Relaxed crystal structures

Cr2MoO6 (P42/mnm), relaxed in r2SCAN+U:
{"group": "P4_2/mnm", "cell": {"a": 4.582, "c": 8.852}, "sites": [["Cr", "4e", 0, 0, 0.3351], ["Mo", "2a", 0, 0, 0], ["O", "4f", 0.3001, 0.3001, 0], ["O", "8j", 0.3045, 0.3045, 0.3397]]}

Cr2SnO6 (P42/mnm), relaxed in r2SCAN+U:
{"group": "P4_2/mnm", "cell": {"a": 4.526, "c": 9.087}, "sites": [["Cr", "4e", 0, 0, 0.3336], ["Sn", "2a", 0, 0, 0], ["O", "4f", 0.3155, 0.3155, 0], ["O", "8j", 0.2957, 0.2957, 0.3253]]}

Cr2TcO6 (P42/mnm), relaxed in r2SCAN+U:
{"group": "P4_2/mnm", "cell": {"a": 4.508, "c": 8.968}, "sites": [["Cr", "4e", 0, 0, 0.3338], ["Tc", "2a", 0, 0, 0], ["O", "4f", 0.3003, 0.3003, 0], ["O", "8j", 0.3054, 0.3054, 0.3352]]}
